Relaxed point defects in AlGaAs2 (I-42d)

Each is one defect in a periodic cell, named by the atoms that it adds and removes. Nearby atoms may have rearranged, and its site needn't be the most stable one. Unless it was free, the lattice is the bulk crystal's, which may come from another functional.

One interstitial H atom (Al12As24Ga12H, charge +1), loosely relaxed in r2SCAN:
49
Lattice="2.836 -8.5079 -5.6752 2.836 8.5079 -5.6752 8.5079 -2.836 5.6752" pbc="T T T"
Al 5.677 -2.806 -8.525
Ga 8.545 -0.093 -8.388
Al 5.587 2.876 -8.393
As 4.216 -4.211 -7.122
As 7.07 -1.458 -7.015
As 4.217 1.405 -7.023
Ga 5.965 -5.365 -5.961
Al 2.833 -2.819 -5.633
Al 8.557 -2.82 -5.634
Ga 5.669 0.008 -5.629
Ga 11.348 0.01 -5.636
Al 8.514 2.836 -5.649
Ga 5.668 5.678 -5.648
H 5.044 -6.356 -4.721
As 7.139 -4.213 -4.193
As 12.743 -4.244 -4.237
As 4.249 -1.41 -4.222
As 9.94 -1.4 -4.211
As 7.107 1.416 -4.237
As 4.249 4.261 -4.236
As 4.056 -7.291 -3.983
Ga 5.706 2.854 -2.856
Al 8.523 -5.705 -2.809
Ga 5.65 -2.819 -2.805
Ga 11.334 -2.836 -2.802
Al 2.812 0.003 -2.834
Al 8.507 0.004 -2.803
Ga 11.339 2.845 -2.816
Al 8.514 5.672 -2.822
As 9.915 -9.909 -1.397
As 7.093 -7.091 -1.382
As 4.256 -4.251 -1.378
As 9.917 -4.266 -1.391
As 1.424 -1.414 -1.398
As 7.083 -1.416 -1.39
As 4.293 1.398 -1.443
As 9.928 1.423 -1.393
As 7.096 4.262 -1.398
Ga 8.497 -2.845 0.016
Al 5.681 -0.001 0.039
Al 11.324 0.01 0.036
Ga 8.507 2.835 0.008
Al 11.297 5.636 -0.034
As 7.088 -4.253 1.443
As 4.253 -1.417 1.445
As 9.915 -1.423 1.432
As 7.098 1.419 1.437
As 9.929 -7.081 1.45
Ga 8.498 -0.027 2.832

One interstitial H atom (Al12As24Ga12H, charge -1), loosely relaxed in r2SCAN:
49
Lattice="2.836 -8.5079 -5.6752 2.836 8.5079 -5.6752 8.5079 -2.836 5.6752" pbc="T T T"
Al 5.692 -2.873 -8.516
Al 5.384 3.018 -8.237
As 4.265 -4.279 -7.105
As 7.13 -1.471 -7.103
As 4.266 1.167 -7.112
H 4.266 3.868 -7.111
Al 3.131 2.989 -5.964
Al 2.877 -8.481 -5.652
Al 8.539 -2.883 -5.695
Ga 5.712 -0.108 -5.662
Ga 5.635 -5.717 -5.638
As 7.105 -4.281 -4.268
As 12.797 -4.308 -4.297
As 9.95 -1.453 -4.281
As 7.096 1.393 -4.279
As 4.136 -6.985 -4.158
As 4.257 -1.465 -4.237
As 4.317 4.269 -4.235
Ga 5.61 -8.453 -2.865
Ga 11.328 -2.949 -2.89
Al 2.83 0.025 -2.886
Al 8.518 -0.024 -2.878
Al 8.502 -5.708 -2.842
Ga 5.694 -2.872 -2.834
Ga 5.683 2.811 -2.835
As 9.914 1.413 -1.483
As 9.964 -9.932 -1.439
As 7.075 -7.105 -1.419
As 9.906 -4.292 -1.426
As 4.298 -4.242 -1.377
As 1.439 -1.395 -1.422
As 7.104 -1.419 -1.44
As 4.246 1.407 -1.412
As 7.123 4.229 -1.437
Ga 8.524 -8.52 -0.035
Al 5.702 -5.666 0.014
Al 11.354 -5.696 -0.026
Ga 2.886 -2.805 0.013
Ga 8.568 -2.781 0.004
Al 5.69 0.001 -0.018
Ga 8.532 2.799 -0.03
As 10.062 -1.319 1.302
As 9.884 -7.057 1.372
As 7.098 -4.194 1.4
As 4.261 -1.354 1.442
As 7.108 1.409 1.409
Ga 8.497 -5.634 2.816
Al 5.675 -2.81 2.826
Ga 8.566 -0.038 2.774

One interstitial H atom (Al12As24Ga12H, atomic moments summing to 0.5 μB), loosely relaxed in r2SCAN:
49
Lattice="2.836 -8.5079 -5.6752 2.836 8.5079 -5.6752 8.5079 -2.836 5.6752" pbc="T T T"
Al 5.677 -2.795 -8.528
Ga 8.517 -0.079 -8.41
Al 5.596 2.836 -8.408
As 4.261 -4.188 -7.123
As 7.09 -1.467 -7.01
As 4.208 1.415 -7.004
Ga 5.893 -5.432 -5.823
Ga 5.666 5.67 -5.663
Al 2.869 -2.815 -5.644
Al 8.578 -2.815 -5.627
Ga 5.685 0.007 -5.639
H 4.958 -6.382 -4.853
As 12.707 -4.274 -4.251
As 7.13 1.421 -4.252
As 7.188 -4.181 -4.196
As 4.262 -1.399 -4.211
As 9.966 -1.379 -4.217
As 4.248 4.266 -4.239
As 3.945 -7.4 -3.936
Ga 5.708 2.849 -2.866
Al 8.527 -5.678 -2.807
Ga 5.679 -2.824 -2.815
Ga 11.346 -2.832 -2.804
Al 2.84 0.028 -2.808
Al 8.519 0.007 -2.812
Al 8.511 5.68 -2.824
As 9.921 -9.913 -1.397
As 7.099 -7.09 -1.402
As 4.258 -4.256 -1.4
As 9.93 -4.255 -1.377
As 1.422 -1.405 -1.401
As 7.087 -1.404 -1.389
As 4.309 1.443 -1.441
As 9.929 1.424 -1.393
As 7.095 4.26 -1.406
Ga 8.532 -8.48 0.034
Al 5.69 -5.67 0.006
Ga 8.503 -2.831 0.023
Al 5.662 0.008 0.024
Ga 8.476 2.811 0.014
Al 11.265 5.607 -0.01
Al 11.31 0.009 0.053
As 9.958 -7.072 1.445
As 7.088 -4.249 1.44
As 4.245 -1.42 1.434
As 7.075 1.403 1.446
As 9.91 -1.415 1.461
Ga 8.515 -5.663 2.852
Ga 8.512 0.007 2.868
